Relaxed crystal structures

CsCoFeO4 (P31c), relaxed in r2SCAN:
{"group": "P31c", "cell": {"a": 5.583, "c": 9.364}, "sites": [["Cs", "2a", 0, 0, 0.25], ["Fe", "2b", "1/3", "2/3", 0.0575], ["Co", "2b", "1/3", "2/3", 0.4403], ["O", "2b", "1/3", "2/3", 0.2503], ["O", "6c", 0.6019, 0.0031, 0.999]]}

CsCoFeO4 (P63), relaxed in r2SCAN+U:
{"group": "P6_3", "cell": {"a": 5.6, "c": 9.412}, "sites": [["Cs", "2a", 0, 0, 0.25], ["Fe", "2b", "1/3", "2/3", 0.0569], ["Co", "2b", "1/3", "2/3", 0.4404], ["O", "2b", "1/3", "2/3", 0.2516], ["O", "6c", 0.6085, 0.0065, 0.9987]]}
